Relaxed point defects in Cd2GeSiP4 (I-4)

Each is one defect in a periodic cell, named by the atoms that it adds and removes. Nearby atoms may have rearranged, and its site needn't be the most stable one. Unless it was free, the lattice is the bulk crystal's, which may come from another functional.

One interstitial N atom (Cd24Ge12NP48Si12, atomic moments summing to 0.5 μB), relaxed in r2SCAN:
97
Lattice="8.5915 8.5915 5.3251 8.5915 -8.5915 -5.3251 -5.7277 5.7277 -10.6502" pbc="T T T"
P 4.513 -1.492 -14.621
Cd 2.847 -0.039 -13.313
P 4.356 -4.274 -12.242
P -1.356 1.615 -12.014
P 4.301 1.629 -11.997
Cd 5.877 0.012 -10.799
Cd 11.438 5.704 -10.654
Cd 0.066 -0.038 -10.616
Ge 8.553 2.849 -10.649
Ge 2.845 2.852 -10.612
Cd 5.709 5.732 -10.644
P 4.345 -1.739 -9.641
P -1.646 4.297 -9.354
P 7.43 -4.415 -9.33
P 7.361 1.388 -9.266
P 4.067 4.322 -9.281
P 9.767 4.308 -9.304
P 1.671 7.101 -9.3
P 7.382 7.109 -9.284
P 1.615 1.446 -9.225
N 3.352 -1.104 -8.604
Cd 11.395 2.705 -8.135
Si -2.859 5.663 -8.066
Si 8.562 -0.02 -7.98
Cd -0.052 2.887 -7.955
Cd 5.701 2.854 -7.955
Si 2.865 5.708 -7.985
Si 8.587 5.713 -7.992
Cd 0.017 8.582 -8.03
Cd 5.727 8.588 -7.987
Cd 5.875 -2.99 -7.947
Si 2.734 0.158 -7.743
P -1.429 6.846 -6.785
P 7.169 -6.926 -6.66
P 7.148 -1.184 -6.677
P 9.95 1.175 -6.677
P 1.474 4.507 -6.679
P 7.193 4.519 -6.687
P 4.268 6.904 -6.701
P 10.012 6.861 -6.695
P 1.442 10.232 -6.67
P 1.372 -1.126 -6.524
P 4.223 1.316 -6.546
Ge 11.528 5.496 -5.546
Ge 5.739 11.394 -5.353
Cd 2.838 -2.831 -5.316
Cd 8.56 -2.848 -5.313
Ge 5.69 0.022 -5.286
Ge 11.448 -0.007 -5.315
Cd 14.286 2.833 -5.341
Cd 8.583 2.866 -5.306
Ge 0.005 5.703 -5.336
Ge 5.738 5.722 -5.31
Cd 2.832 8.529 -5.349
Cd 2.822 2.927 -5.19
P 6.928 -4.275 -3.955
P 10.239 -1.476 -3.956
P 10.269 4.268 -3.989
P 6.959 7.179 -3.953
P 4.552 9.892 -4.023
P 4.525 -1.482 -3.935
P 1.181 1.444 -3.889
P 6.929 1.47 -3.937
P 12.643 1.462 -3.945
P 4.539 4.298 -3.901
P 1.17 7.173 -3.946
Si 5.739 -2.883 -2.655
Si 11.423 -2.888 -2.654
Cd 8.598 0.007 -2.651
Si 11.447 2.877 -2.676
Si 5.741 8.561 -2.658
Cd 2.867 -0.025 -2.632
Cd 14.264 0.003 -2.599
Si 0.001 2.845 -2.62
Si 5.744 2.882 -2.64
Cd 2.843 5.738 -2.623
Cd 8.669 5.78 -2.649
P 7.145 -1.682 -1.376
P 4.338 1.673 -1.362
P 10.065 1.677 -1.364
P 7.162 4.082 -1.369
P 12.828 4.095 -1.368
P 12.8 -1.687 -1.349
P 1.379 4.068 -1.335
P 4.335 7.386 -1.344
P 7.102 9.78 -1.343
Cd 5.746 -0.012 -0.034
Ge 2.857 2.849 0.009
Ge 8.6 2.867 0.01
Ge 14.289 2.874 0.011
Cd 5.726 5.707 0.004
Ge 8.491 8.598 0.124
P 4.048 4.322 1.371
P 9.788 4.334 1.382
P 7.311 7.104 1.453
Si 8.569 5.707 2.687
P 9.981 6.894 3.97

One interstitial Co atom (Cd12CoGe6P24Si6, charge +3, atomic moments summing to 3.1 μB), loosely relaxed in r2SCAN:
49
Lattice="2.8638 -8.5915 -5.3251 2.8638 8.5915 -5.3251 8.5915 -2.8638 5.3251" pbc="T T T"
Cd 5.738 -2.889 -8.032
Si 8.488 -0.014 -7.979
Cd 5.741 2.845 -7.989
P 4.307 -4.528 -6.679
P 7.154 -1.233 -6.696
P 4.267 1.21 -6.699
Ge 5.763 -5.757 -5.351
Cd 8.574 -2.857 -5.351
Cd 2.912 -2.887 -5.31
Ge 5.727 0.004 -5.347
Cd 2.901 2.89 -5.347
Cd 2.871 8.46 -5.281
Ge 11.463 -0.014 -5.19
P 4.505 -7.204 -4.014
P 6.95 -4.277 -3.999
P 4.548 -1.465 -3.983
P 6.975 1.454 -4.01
P 4.574 4.291 -3.994
P 12.614 -4.304 -3.942
P 10.225 -1.51 -3.945
Co 8.64 -8.596 -2.811
Si 5.759 -2.872 -2.722
Cd 2.884 -0.011 -2.712
Cd 8.6 0.009 -2.674
Si 5.757 2.855 -2.739
Cd 8.591 -5.615 -2.636
Si 11.462 -2.872 -2.65
Si 11.472 2.86 -2.626
Cd 8.631 5.611 -2.647
P 10.063 -9.759 -1.365
P 7.152 -7.47 -1.403
P 4.389 -4.081 -1.422
P 1.451 -1.651 -1.376
P 7.17 -1.712 -1.411
P 10.052 1.649 -1.359
P 4.341 1.671 -1.442
P 7.078 4.063 -1.379
P 10.105 -4.08 -1.33
Cd 5.754 -0.011 -0.252
Ge 2.932 -2.898 -0.053
Cd 5.755 -5.675 0.015
Ge 8.623 -2.865 -0.005
Ge 8.569 2.887 -0.049
P 9.842 -1.393 1.33
P 9.82 -7.101 1.396
P 7.443 -4.34 1.362
P 4.108 -1.318 1.421
P 7.378 1.314 1.407
Si 8.703 -0.025 2.67

One interstitial Co atom (Cd12CoGe6P24Si6, charge +1, atomic moments summing to 1.8 μB), loosely relaxed in r2SCAN:
49
Lattice="2.8638 -8.5915 -5.3251 2.8638 8.5915 -5.3251 8.5915 -2.8638 5.3251" pbc="T T T"
Cd 5.765 -0.032 -10.604
Cd 5.747 -2.882 -7.951
P 4.267 -4.536 -6.669
P 7.221 -1.208 -6.686
P 4.31 1.191 -6.709
Ge 5.735 -5.735 -5.321
Cd 2.891 -2.862 -5.318
Cd 8.601 -2.852 -5.315
Ge 5.761 -0.007 -5.332
Ge 11.461 -0.012 -5.308
Cd 3.072 2.851 -5.318
P 4.558 -7.207 -3.95
P 6.909 -4.229 -3.978
P 4.537 -1.451 -3.971
P 10.267 -1.474 -3.951
P 6.943 1.474 -3.961
P 12.676 -4.254 -3.895
P 4.587 4.302 -3.929
Si 5.751 -8.598 -2.653
Cd 2.905 -5.723 -2.672
Si 5.711 -2.858 -2.668
Cd 8.583 -0.031 -2.713
Cd 2.896 0.071 -2.713
Si 5.758 2.86 -2.653
Cd 8.508 -5.636 -2.594
Si 11.453 -2.852 -2.64
P 7.145 -7.398 -1.352
P 4.352 -4.073 -1.357
P 7.107 -1.655 -1.365
P 1.438 -1.614 -1.386
P 4.346 1.674 -1.368
P 10.109 1.697 -1.441
P 7.127 4.087 -1.35
P 10.058 -9.848 -1.289
P 10.075 -4.065 -1.341
Cd 5.745 -5.74 0.002
Ge 8.556 -2.89 -0.014
Ge 2.901 -2.837 -0.021
Cd 5.701 -0.001 0.005
Co 9.026 0.605 0.098
Ge 8.577 2.962 0.054
P 9.696 -1.329 1.335
P 9.827 -7.135 1.358
P 7.398 -4.349 1.378
P 4.086 -1.4 1.384
P 7.331 1.385 1.477
Si 8.679 -5.702 2.625
Cd 5.749 -2.86 2.672
Si 8.543 -0.014 2.769

One interstitial Co atom (Cd12CoGe6P24Si6, charge -1, atomic moments summing to 1.4 μB), loosely relaxed in r2SCAN:
49
Lattice="2.8638 -8.5915 -5.3251 2.8638 8.5915 -5.3251 8.5915 -2.8638 5.3251" pbc="T T T"
Cd 5.726 -0.032 -10.585
Cd 5.716 -2.879 -7.921
Si 8.557 0.005 -7.937
Cd 5.67 2.895 -7.913
P 4.2 -4.506 -6.651
P 4.218 1.177 -6.671
P 7.21 -1.236 -6.637
Cd 8.631 -3.009 -5.361
Ge 5.62 -5.729 -5.256
Ge 5.711 -0.016 -5.33
Ge 11.437 0.004 -5.311
Ge 5.686 5.701 -5.264
P 10.217 -1.495 -3.982
P 6.94 1.484 -4.041
P 12.65 -4.277 -3.915
P 6.851 -4.221 -3.939
P 4.476 -1.435 -3.941
P 4.467 4.229 -3.923
P 4.443 -7.198 -3.848
Cd 8.574 -5.688 -2.743
Si 11.428 -2.868 -2.669
Si 5.663 -2.839 -2.662
Cd 8.554 0.013 -2.691
Si 5.783 2.862 -2.699
Cd 2.909 0.037 -2.577
Si 11.454 2.876 -2.65
P 7.263 4.148 -1.594
P 7.149 -7.388 -1.386
P 10.031 -4.062 -1.377
P 7.102 -1.657 -1.363
P 10.062 1.647 -1.371
P 10.104 -9.775 -1.288
P 4.302 -4.025 -1.336
P 1.396 -1.66 -1.335
P 4.347 1.78 -1.281
Co 6.283 2.626 -0.411
Cd 5.745 -5.712 -0.052
Cd 11.414 -5.697 0.012
Ge 8.611 -2.84 0.001
Cd 5.648 -0.084 -0.011
Cd 11.431 -0.012 0.018
Ge 8.617 2.854 0.014
P 7.406 -4.329 1.342
P 9.779 -7.106 1.384
P 4.01 -1.391 1.413
P 9.804 -1.394 1.43
P 7.359 1.372 1.363
Cd 5.876 -2.701 2.567
Si 8.572 0.009 2.677

One interstitial Co atom (Cd12CoGe6P24Si6, atomic moments summing to 1.1 μB), loosely relaxed in r2SCAN:
49
Lattice="2.8638 -8.5915 -5.3251 2.8638 8.5915 -5.3251 8.5915 -2.8638 5.3251" pbc="T T T"
Cd 5.725 -2.871 -7.978
P 4.285 -4.545 -6.683
P 7.218 -1.202 -6.703
P 4.299 1.184 -6.704
Ge 5.749 -5.734 -5.334
Cd 2.904 -2.875 -5.34
Cd 8.617 -2.837 -5.321
Ge 5.758 -0.012 -5.324
Cd 2.996 2.836 -5.328
Cd 8.604 2.832 -5.305
P 4.561 -7.2 -3.961
P 6.908 -4.214 -3.995
P 4.516 -1.45 -3.964
P 4.557 4.289 -3.953
P 12.673 -4.242 -3.946
P 10.251 -1.446 -3.933
P 6.95 1.454 -3.935
Si 5.756 -8.597 -2.672
Cd 2.895 -5.734 -2.677
Si 5.701 -2.864 -2.673
Si 11.46 -2.858 -2.669
Cd 2.873 0.081 -2.711
Si 5.747 2.872 -2.67
Cd 8.483 -5.609 -2.601
Cd 8.597 -0.001 -2.584
P 7.144 -7.403 -1.359
P 4.35 -4.085 -1.355
P 10.089 -4.072 -1.36
P 1.436 -1.65 -1.394
P 7.119 -1.705 -1.361
P 4.368 1.663 -1.364
P 7.121 4.106 -1.391
P 10.084 -9.839 -1.326
P 10.092 1.709 -1.347
Ge 8.613 -8.613 0
Ge 8.585 -2.921 -0.001
Ge 2.899 -2.847 -0.015
Cd 0.043 -0.023 0.015
Cd 5.8 0.016 0.015
Ge 8.591 2.949 -0.028
Co 8.958 0.645 0.364
P 9.843 -7.138 1.341
P 9.711 -1.355 1.316
P 7.403 -4.381 1.384
P 4.101 -1.381 1.353
P 7.312 1.465 1.531
Si 8.656 -5.761 2.649
Cd 5.762 -2.854 2.645
Si 8.556 0.027 2.697

One interstitial Co atom (Cd12CoGe6P24Si6, charge +2, atomic moments summing to 2.5 μB), loosely relaxed in r2SCAN:
49
Lattice="2.8638 -8.5915 -5.3251 2.8638 8.5915 -5.3251 8.5915 -2.8638 5.3251" pbc="T T T"
Cd 5.74 -2.877 -8.041
Si 8.503 -0.02 -7.995
Cd 5.738 2.843 -7.981
P 4.317 -4.514 -6.673
P 7.163 -1.232 -6.696
P 4.266 1.195 -6.689
Ge 5.764 -5.754 -5.348
Cd 2.905 -2.899 -5.289
Cd 8.584 -2.858 -5.341
Ge 5.731 -0.003 -5.34
Cd 2.899 2.879 -5.337
Ge 11.457 -0.021 -5.182
P 4.503 -7.196 -4.006
P 6.962 -4.291 -3.988
P 4.561 -1.48 -3.971
P 6.976 1.463 -4.013
P 4.575 4.292 -4.002
P 12.616 -4.292 -3.949
P 10.23 -1.512 -3.926
Co 8.612 -8.596 -2.934
Si 5.768 -2.885 -2.712
Cd 2.884 -0.025 -2.71
Cd 8.605 0.02 -2.674
Si 5.76 2.866 -2.739
Cd 8.605 -5.633 -2.615
Si 11.457 -2.882 -2.637
Si 11.466 2.859 -2.624
Cd 8.621 5.635 -2.642
P 4.338 1.681 -1.456
P 10.034 -9.726 -1.376
P 7.174 -7.491 -1.399
P 4.385 -4.084 -1.418
P 7.188 -1.72 -1.415
P 1.436 -1.65 -1.373
P 7.087 4.061 -1.375
P 10.109 -4.082 -1.307
P 10.052 1.655 -1.346
Cd 5.752 -0.015 -0.303
Ge 2.928 -2.891 -0.066
Cd 5.777 -5.688 -0.008
Ge 8.629 -2.864 0.015
Ge 8.56 2.876 -0.036
Cd 11.438 5.641 0.015
P 9.806 -7.113 1.412
P 7.43 -4.336 1.372
P 9.841 -1.392 1.357
P 4.083 -1.337 1.387
P 7.397 1.325 1.414
Si 8.698 -0.008 2.684

One interstitial Fe atom (Cd12FeGe6P24Si6, charge +2, atomic moments summing to 3.5 μB), relaxed in r2SCAN:
49
Lattice="2.8638 -8.5915 -5.3251 2.8638 8.5915 -5.3251 8.5915 -2.8638 5.3251" pbc="T T T"
Cd 5.727 -2.868 -8.024
Si 8.491 -0.016 -7.981
Cd 5.726 2.855 -7.985
P 4.305 -4.509 -6.656
P 7.146 -1.216 -6.679
P 4.254 1.212 -6.695
Ge 5.751 -5.743 -5.329
Cd 2.895 -2.875 -5.294
Cd 8.563 -2.854 -5.338
Ge 5.706 0.01 -5.333
Cd 2.885 2.89 -5.34
Cd 2.841 8.492 -5.282
Ge 11.445 -0.004 -5.202
P 4.494 -7.198 -3.996
P 6.938 -4.269 -3.971
P 4.538 -1.462 -3.957
P 6.942 1.471 -3.993
P 4.547 4.291 -3.99
P 12.601 -4.294 -3.942
P 10.218 -1.498 -3.943
Fe 8.559 -8.592 -2.856
Si 5.743 -2.866 -2.694
Cd 2.862 -0.004 -2.696
Cd 8.59 0.022 -2.677
Si 5.731 2.872 -2.718
Cd 8.601 -5.597 -2.616
Si 11.449 -2.865 -2.646
Si 11.446 2.865 -2.631
Cd 8.593 5.612 -2.639
P 10.047 -9.755 -1.367
P 7.116 -7.426 -1.366
P 4.353 -4.067 -1.409
P 7.168 -1.699 -1.401
P 1.411 -1.643 -1.378
P 4.321 1.681 -1.426
P 10.036 1.658 -1.355
P 7.07 4.057 -1.356
P 10.097 -4.054 -1.306
Cd 5.745 -0.001 -0.25
Ge 2.89 -2.876 -0.056
Cd 5.715 -5.649 0.036
Ge 8.614 -2.845 0.019
Ge 8.544 2.863 -0.023
P 9.798 -7.099 1.399
P 7.418 -4.327 1.37
P 4.055 -1.362 1.411
P 9.822 -1.37 1.361
P 7.378 1.35 1.448
Si 8.684 0.008 2.698

One interstitial Fe atom (Cd12FeGe6P24Si6, charge +4, atomic moments summing to 3.6 μB), relaxed in r2SCAN:
49
Lattice="2.8638 -8.5915 -5.3251 2.8638 8.5915 -5.3251 8.5915 -2.8638 5.3251" pbc="T T T"
Cd 5.735 -2.899 -8.008
Si 8.52 -0.023 -7.973
Cd 5.737 2.821 -7.969
P 4.273 -4.517 -6.664
P 7.177 -1.238 -6.681
P 4.259 1.197 -6.677
Ge 5.73 -5.752 -5.343
Cd 2.895 -2.885 -5.291
Cd 8.563 -2.872 -5.318
Ge 5.74 -0.005 -5.329
Cd 2.893 2.863 -5.318
Cd 2.888 8.442 -5.228
Ge 11.46 -0.024 -5.13
P 4.516 -7.208 -3.982
P 6.928 -4.289 -3.99
P 4.535 -1.462 -3.971
P 6.962 1.466 -3.984
P 4.566 4.282 -3.99
P 12.613 -4.314 -3.92
P 10.221 -1.529 -3.91
Fe 8.615 -8.606 -2.745
Si 5.746 -2.881 -2.719
Cd 2.876 -0.006 -2.708
Cd 8.599 0.001 -2.656
Si 5.741 2.854 -2.703
Cd 8.569 -5.6 -2.614
Si 11.455 -2.899 -2.617
Si 11.475 2.856 -2.599
Cd 8.62 5.576 -2.616
P 4.374 -4.088 -1.418
P 7.14 -1.707 -1.406
P 1.445 -1.644 -1.361
P 4.308 1.675 -1.432
P 10.047 -9.791 -1.312
P 7.147 -7.448 -1.331
P 10.088 -4.091 -1.301
P 10.037 1.65 -1.331
P 7.065 4.053 -1.345
Cd 5.713 -0.013 -0.254
Ge 2.918 -2.916 -0.059
Ge 8.614 -2.863 0.002
Ge 8.555 2.891 -0.02
Cd 5.731 -5.651 0.057
P 9.824 -7.102 1.43
P 7.437 -4.34 1.381
P 4.117 -1.364 1.419
P 9.802 -1.392 1.359
P 7.338 1.321 1.419
Si 8.662 -0.021 2.698

One interstitial Fe atom (Cd12FeGe6P24Si6, atomic moments summing to 2 μB), loosely relaxed in r2SCAN:
49
Lattice="2.8638 -8.5915 -5.3251 2.8638 8.5915 -5.3251 8.5915 -2.8638 5.3251" pbc="T T T"
Cd 5.776 -0.048 -10.592
Cd 5.822 -2.878 -7.974
P 4.213 -4.6 -6.665
P 7.215 -1.18 -6.687
P 4.274 1.255 -6.677
Ge 5.797 -5.699 -5.328
Cd 2.886 -2.834 -5.34
Cd 8.631 -2.842 -5.327
Ge 5.732 0.022 -5.336
P 4.571 -7.177 -3.968
P 6.979 -4.229 -3.953
P 4.54 -1.449 -3.965
P 10.254 -1.42 -3.962
P 6.953 1.483 -3.982
P 4.554 4.244 -3.978
P 12.612 -4.245 -3.916
Fe 11.727 -6.288 -3.015
Si 5.75 -8.579 -2.67
Cd 2.891 -5.713 -2.688
Cd 8.64 -5.714 -2.686
Si 5.749 -2.856 -2.686
Si 11.465 -2.786 -2.658
Cd 2.845 -0.002 -2.679
Cd 8.592 0.03 -2.672
Si 5.757 2.857 -2.679
P 7.162 -7.386 -1.385
P 4.366 -4.064 -1.385
P 10.086 -4.035 -1.384
P 1.41 -1.676 -1.367
P 7.145 -1.658 -1.39
P 4.333 1.671 -1.41
P 10.097 1.67 -1.409
P 7.134 4.066 -1.368
P 10.074 -9.859 -1.303
Cd 5.602 -0.105 -0.108
Ge 8.629 2.853 -0.06
Ge 8.616 -8.59 -0.014
Cd 5.764 -5.73 -0.023
Ge 2.884 -2.883 -0.021
Ge 8.597 -2.863 -0.008
Cd 11.435 0.024 0.019
P 9.827 -7.11 1.335
P 9.793 -1.399 1.349
P 7.266 1.264 1.284
P 7.398 -4.331 1.352
P 4.055 -1.43 1.386
Si 8.619 -5.727 2.621
Cd 5.75 -2.868 2.676
Si 8.572 -0.069 2.672

One interstitial Fe atom (Cd12FeGe6P24Si6, charge -2, atomic moments summing to 2 μB), loosely relaxed in r2SCAN:
49
Lattice="2.8638 -8.5915 -5.3251 2.8638 8.5915 -5.3251 8.5915 -2.8638 5.3251" pbc="T T T"
Cd 5.743 -2.926 -8.013
Cd 5.703 2.871 -7.989
P 4.199 -4.554 -6.764
P 7.178 -1.154 -6.755
P 4.226 1.209 -6.697
Ge 5.657 -5.743 -5.388
Cd 8.58 -2.811 -5.402
Ge 5.693 -0.018 -5.359
Cd 8.56 2.893 -5.318
Ge 11.531 -0.074 -5.247
Cd 3.039 8.301 -5.225
P 6.896 -4.238 -4.076
P 4.487 -7.206 -3.991
P 4.49 -1.484 -3.98
P 6.881 1.47 -3.991
P 4.549 4.264 -4.047
P 12.618 -4.275 -3.93
P 10.214 -1.473 -3.936
Cd 8.542 -5.663 -2.754
Si 5.69 -2.918 -2.708
Si 11.429 -2.868 -2.665
Cd 2.747 -0.02 -2.717
Cd 8.563 0.032 -2.676
Si 5.647 2.868 -2.726
Si 5.755 -8.461 -2.637
Cd 8.72 5.679 -2.5
Fe 8.925 -8.57 -2.271
P 1.405 -1.786 -1.464
P 4.325 -4.095 -1.402
P 10.034 -4.092 -1.385
P 7.082 -1.67 -1.437
P 4.265 1.64 -1.424
P 10.014 1.706 -1.41
P 7.058 4.069 -1.419
P 7.122 -7.317 -1.329
P 10.277 -9.952 -1.114
Ge 8.55 -2.858 -0.062
Cd 5.746 0.052 -0.096
Cd 11.429 -5.78 -0.022
Cd 11.427 0.055 -0.033
Ge 8.529 2.899 -0.024
Ge 3.007 -2.71 0.056
P 7.332 -4.297 1.302
P 9.74 -1.373 1.28
P 7.395 1.388 1.343
P 9.763 -7.111 1.393
P 4.426 -1.118 1.711
Si 8.526 -5.702 2.582
Si 8.472 -0.09 2.636

One interstitial Fe atom (Cd12FeGe6P24Si6, charge -4, atomic moments summing to 1.8 μB), loosely relaxed in r2SCAN:
49
Lattice="2.8638 -8.5915 -5.3251 2.8638 8.5915 -5.3251 8.5915 -2.8638 5.3251" pbc="T T T"
Cd 5.709 -0.043 -10.555
Cd 5.615 -2.679 -7.757
P 4.058 -4.508 -6.645
P 7.258 -1.099 -6.625
P 4.313 1.394 -6.632
Ge 5.851 -5.69 -5.514
Cd 8.811 -2.844 -5.494
Ge 5.757 0.098 -5.314
Ge 5.507 5.354 -5.261
Cd 2.881 2.915 -5.119
P 7.165 -4.227 -4.174
P 4.596 -7.166 -4.019
P 4.627 -1.443 -3.984
P 10.276 -1.371 -3.975
P 6.973 1.602 -4.014
P 12.539 -4.205 -3.857
P 4.275 4.176 -3.418
Fe 11.539 -6.229 -3.082
Si 5.953 -2.927 -2.86
Cd 8.702 -5.759 -2.825
Si 5.736 -8.567 -2.717
Cd 3.051 -5.609 -2.673
Cd 8.581 0.094 -2.733
Si 11.526 -2.684 -2.63
Cd 2.866 -0.058 -2.619
Si 5.714 2.771 -2.558
P 4.497 -3.866 -1.492
P 7.231 -1.673 -1.471
P 7.174 -7.35 -1.432
P 10.122 -4.013 -1.444
P 10.177 1.589 -1.431
P 7.262 3.947 -1.414
P 10.045 -9.809 -1.311
P 1.354 -1.674 -1.297
P 4.47 1.444 -1.276
Cd 5.753 -5.626 -0.182
Ge 8.612 2.627 -0.083
Ge 8.624 -8.515 -0.018
Cd 11.433 -5.616 0.021
Ge 8.651 -2.843 -0.032
Cd 5.516 -0.504 -0.047
P 7.22 1.145 1.087
P 7.391 -4.318 1.309
P 9.843 -7.06 1.385
P 3.835 -1.608 1.438
P 9.761 -1.394 1.439
Si 8.611 -5.673 2.644
Cd 5.744 -2.843 2.648
Si 8.497 0.048 2.664

One interstitial Fe atom (Cd12FeGe6P24Si6, charge -3, atomic moments summing to 2.4 μB), loosely relaxed in r2SCAN:
49
Lattice="2.8638 -8.5915 -5.3251 2.8638 8.5915 -5.3251 8.5915 -2.8638 5.3251" pbc="T T T"
Cd 5.744 -2.93 -8.012
Cd 5.706 2.842 -8.015
P 4.205 -4.559 -6.76
P 7.178 -1.145 -6.759
P 4.218 1.212 -6.694
Ge 5.656 -5.756 -5.379
Cd 8.569 -2.819 -5.412
Ge 5.68 -0.03 -5.356
Ge 11.503 -0.055 -5.262
Cd 3.072 8.292 -5.234
P 6.897 -4.245 -4.066
P 4.52 4.254 -4.06
P 4.51 -7.229 -3.971
P 4.464 -1.507 -3.983
P 6.87 1.484 -4.011
P 12.661 -4.249 -3.931
P 10.209 -1.486 -3.94
Cd 8.551 -5.69 -2.758
Si 5.671 -2.921 -2.716
Si 11.444 -2.872 -2.678
Cd 2.752 -0.024 -2.721
Cd 8.552 0.036 -2.695
Si 5.645 2.874 -2.743
Si 5.778 -8.466 -2.61
Cd 8.739 5.697 -2.44
Fe 9.002 -8.535 -2.277
P 1.402 -1.799 -1.488
P 7.079 -1.678 -1.454
P 4.283 -4.083 -1.435
P 10.041 -4.091 -1.407
P 4.269 1.639 -1.432
P 9.998 1.71 -1.413
P 7.05 4.068 -1.437
P 7.103 -7.289 -1.282
P 10.302 -9.938 -1.065
Ge 8.535 -2.88 -0.056
Cd 5.759 0.052 -0.113
Cd 11.407 -5.792 -0.043
Cd 5.658 -5.64 -0.009
Cd 11.4 0.052 -0.038
Ge 8.527 2.922 -0.004
Ge 2.997 -2.698 0.058
P 7.299 -4.295 1.345
P 9.741 -1.383 1.272
P 7.417 1.363 1.345
P 9.762 -7.116 1.396
P 4.495 -1.072 1.761
Si 8.511 -5.713 2.578
Si 8.494 -0.115 2.646

One interstitial Fe atom (Cd12FeGe6P24Si6, charge -1, atomic moments summing to 1.3 μB), loosely relaxed in r2SCAN:
49
Lattice="2.8638 -8.5915 -5.3251 2.8638 8.5915 -5.3251 8.5915 -2.8638 5.3251" pbc="T T T"
Cd 5.737 -0.069 -10.572
Cd 5.826 -2.84 -7.97
P 4.284 -4.542 -6.754
P 7.232 -1.185 -6.643
P 4.273 1.265 -6.639
Cd 2.906 -2.855 -5.399
Ge 5.751 -5.677 -5.333
Cd 8.644 -2.867 -5.296
Ge 5.738 0.026 -5.314
P 4.56 -7.202 -3.959
P 4.534 -1.461 -3.967
P 6.954 1.496 -3.962
P 4.549 4.26 -3.968
P 6.983 -4.253 -3.932
P 12.599 -4.286 -3.885
P 10.287 -1.442 -3.944
Fe 11.627 -6.268 -3.055
Si 5.745 -8.585 -2.652
Cd 8.684 -5.754 -2.712
Cd 2.889 -5.727 -2.678
Si 5.754 -2.865 -2.69
Cd 2.836 0.006 -2.698
Cd 8.602 0.013 -2.679
Si 5.753 2.879 -2.664
Si 11.501 -2.809 -2.631
P 7.169 -7.391 -1.376
P 4.369 -4.066 -1.381
P 10.081 -4.039 -1.386
P 1.413 -1.668 -1.362
P 7.134 -1.658 -1.393
P 4.304 1.697 -1.416
P 10.108 1.657 -1.437
P 7.157 4.074 -1.367
P 10.11 -9.815 -1.302
Cd 5.549 -0.11 -0.152
Ge 8.584 2.762 -0.07
Ge 8.625 -8.596 -0.004
Cd 5.774 -5.73 -0.016
Ge 2.884 -2.882 -0.014
Ge 8.608 -2.845 -0.004
Cd 11.42 0.036 0.042
P 7.247 1.224 1.189
P 9.849 -7.105 1.326
P 7.41 -4.326 1.357
P 4.058 -1.431 1.396
P 9.774 -1.375 1.375
Si 8.635 -5.731 2.618
Cd 5.779 -2.845 2.698
Si 8.554 0.025 2.651

One interstitial Fe atom (Cd12FeGe6P24Si6, charge +1, atomic moments summing to 2.8 μB), loosely relaxed in r2SCAN:
49
Lattice="2.8638 -8.5915 -5.3251 2.8638 8.5915 -5.3251 8.5915 -2.8638 5.3251" pbc="T T T"
Cd 5.825 -2.848 -8.009
P 4.25 -4.609 -6.736
P 7.214 -1.177 -6.7
P 4.277 1.226 -6.699
Ge 5.791 -5.716 -5.306
Cd 8.624 -2.832 -5.341
Ge 5.736 0.012 -5.341
Cd 2.901 -2.848 -5.243
P 4.547 -7.175 -3.964
P 6.976 -4.227 -3.972
P 4.564 -1.454 -3.951
P 10.241 -1.404 -3.982
P 6.935 1.476 -3.975
P 4.538 4.243 -3.994
P 12.604 -4.248 -3.945
Si 5.746 -8.581 -2.682
Fe 11.555 -6.042 -2.726
Cd 2.89 -5.713 -2.666
Cd 8.58 -5.74 -2.696
Si 5.761 -2.867 -2.666
Si 11.453 -2.771 -2.695
Cd 2.879 -0.007 -2.657
Cd 8.582 0.032 -2.67
Si 5.734 2.86 -2.687
P 7.146 -7.387 -1.385
P 4.369 -4.071 -1.374
P 10.123 -4.073 -1.436
P 1.418 -1.683 -1.374
P 7.172 -1.68 -1.378
P 4.349 1.669 -1.378
P 10.092 1.659 -1.385
P 7.114 4.09 -1.403
P 10.059 -9.85 -1.335
Cd 5.654 -0.095 -0.081
Ge 8.594 2.873 -0.107
Ge 8.609 -8.578 -0.025
Cd 5.746 -5.743 -0.008
Ge 2.886 -2.883 -0.023
Ge 8.611 -2.918 -0.018
Cd 0.069 -0.035 0.014
Cd 11.454 -0.008 -0.001
P 9.826 -1.446 1.332
P 7.374 1.306 1.282
P 9.818 -7.126 1.351
P 7.4 -4.353 1.351
P 4.057 -1.419 1.372
Si 8.615 -5.734 2.637
Cd 5.75 -2.867 2.631
Si 8.607 -0.12 2.668

One interstitial Fe atom (Cd12FeGe6P24Si6, charge +3, atomic moments summing to 4.2 μB), relaxed in r2SCAN:
49
Lattice="2.8638 -8.5915 -5.3251 2.8638 8.5915 -5.3251 8.5915 -2.8638 5.3251" pbc="T T T"
Cd 5.724 -2.874 -8.019
Si 8.506 -0.002 -7.993
Cd 5.727 2.84 -7.978
P 4.265 -4.5 -6.674
P 7.166 -1.218 -6.696
P 4.255 1.215 -6.687
Ge 5.734 -5.735 -5.359
Cd 2.885 -2.862 -5.29
Cd 8.557 -2.852 -5.332
Ge 5.722 0.013 -5.346
Cd 2.884 2.886 -5.329
Cd 2.873 8.46 -5.253
Ge 11.441 -0.005 -5.153
P 4.506 -7.19 -4.005
P 6.916 -4.265 -3.992
P 4.539 -1.45 -3.977
P 6.957 1.464 -4
P 4.555 4.295 -3.982
P 12.597 -4.291 -3.929
P 10.204 -1.503 -3.926
Fe 8.584 -8.598 -2.765
Si 5.736 -2.853 -2.713
Cd 2.861 0.003 -2.717
Cd 8.582 0.022 -2.659
Si 5.739 2.859 -2.728
Cd 8.574 -5.577 -2.63
Si 11.446 -2.86 -2.634
Si 11.454 2.862 -2.615
Cd 8.612 5.591 -2.629
P 4.365 -4.072 -1.421
P 7.152 -1.701 -1.404
P 1.433 -1.642 -1.375
P 4.308 1.687 -1.445
P 7.055 4.062 -1.358
P 10.04 -9.767 -1.331
P 7.132 -7.425 -1.349
P 10.089 -4.063 -1.315
P 10.038 1.657 -1.342
Cd 5.729 0.006 -0.27
Ge 2.895 -2.91 -0.068
Ge 8.603 -2.851 0.001
Ge 8.561 2.901 -0.042
Cd 5.716 -5.634 0.052
P 9.802 -1.376 1.344
P 9.81 -7.097 1.415
P 7.433 -4.331 1.376
P 4.104 -1.345 1.4
P 7.338 1.343 1.408
Si 8.663 -0.01 2.678
